Relaxed structures: Si/Si0.34375Ge0.65625 on Si0.34375Ge0.65625(001)

Each layer is strained to the substrate's lattice, and an alloy is one quasirandom cell.

Bulk Si, strained in its (001) plane (Si4), relaxed in r2SCAN+rVV10:
{"group": "I4_1/amd", "origin": 2, "cell": {"a": 3.942, "c": 5.322}, "sites": [["Si", "4a", 0, 0.25, 0.875]]}

A superlattice of the two layers (Ge33Si63), relaxed in r2SCAN:
96
Lattice="7.8842 0 0 0 7.8842 0 0 0 32.6615" pbc="T T T"
Si 7.878 0.016 0.672
Si 3.943 3.949 0.704
Si 7.883 3.925 0.683
Si 3.948 7.876 0.695
Si 1.968 3.943 2.014
Si 5.916 3.943 2.016
Si 1.966 7.883 2.004
Si 5.918 7.882 2.016
Si 1.971 1.969 3.336
Si 5.914 1.971 3.34
Si 1.968 5.915 3.339
Si 5.917 5.913 3.343
Si 0.001 1.97 4.667
Si 3.942 1.97 4.666
Si 0.001 5.914 4.671
Si 3.942 5.914 4.665
Si 0 0.001 5.997
Si 3.942 0 5.994
Si 0.001 3.942 5.995
Si 3.942 3.943 5.993
Si 1.972 0 7.323
Si 5.913 0 7.323
Si 1.972 3.942 7.323
Si 5.913 3.942 7.323
Si 1.971 1.971 8.651
Si 5.913 1.971 8.652
Si 1.971 5.914 8.651
Si 5.913 5.914 8.652
Si 0.001 1.971 9.98
Si 3.942 1.971 9.978
Si 0.001 5.914 9.981
Si 3.942 5.914 9.98
Si 0.002 0.001 11.311
Si 3.94 0.001 11.309
Si 0.001 3.942 11.307
Si 3.942 3.941 11.305
Si 1.972 0.002 12.646
Si 5.912 0.002 12.635
Si 1.973 3.941 12.633
Si 5.912 3.94 12.632
Si 1.973 1.979 13.975
Si 5.912 1.973 13.965
Si 1.975 5.907 13.965
Si 5.91 5.912 13.955
Si 3.947 1.977 15.296
Si 7.88 1.979 15.29
Si 3.947 5.908 15.289
Si 7.88 5.906 15.274
Ge 7.882 7.877 16.635
Ge 3.969 3.945 16.684
Ge 7.859 3.952 16.673
Ge 3.944 7.882 16.656
Ge 1.967 3.963 18.094
Si 5.919 3.963 18.084
Ge 1.96 7.863 18.074
Ge 5.925 7.864 18.082
Si 5.92 5.888 19.44
Ge 1.94 1.961 19.496
Ge 5.947 1.999 19.474
Si 1.966 5.922 19.462
Ge 3.947 5.938 20.812
Ge 7.881 5.91 20.836
Ge 3.948 1.947 20.877
Si 7.88 1.973 20.899
Si 7.856 0.007 22.219
Si 0.024 3.933 22.224
Ge 3.915 3.96 22.245
Si 3.971 7.866 22.239
Si 1.94 3.97 23.602
Ge 5.944 3.969 23.603
Ge 1.967 7.857 23.58
Si 5.918 7.856 23.58
Ge 5.916 1.939 24.967
Ge 1.966 1.999 24.973
Si 1.962 5.889 24.965
Si 5.921 5.942 24.959
Ge 3.945 5.908 26.33
Ge 7.88 5.914 26.338
Ge 3.945 1.975 26.393
Ge 7.879 1.971 26.4
Ge 3.974 3.958 27.807
Ge 7.851 3.962 27.804
Ge 0.005 7.865 27.786
Ge 3.936 7.868 27.786
Ge 1.968 3.971 29.206
Si 5.916 3.972 29.212
Ge 1.967 7.853 29.216
Ge 5.917 7.854 29.206
Ge 1.944 1.973 30.612
Ge 5.94 1.998 30.587
Si 1.971 5.909 30.6
Si 5.912 5.889 30.576
Ge 3.948 1.974 32.006
Si 7.879 1.976 32.003
Ge 3.947 5.91 31.966
Ge 7.879 5.907 31.964
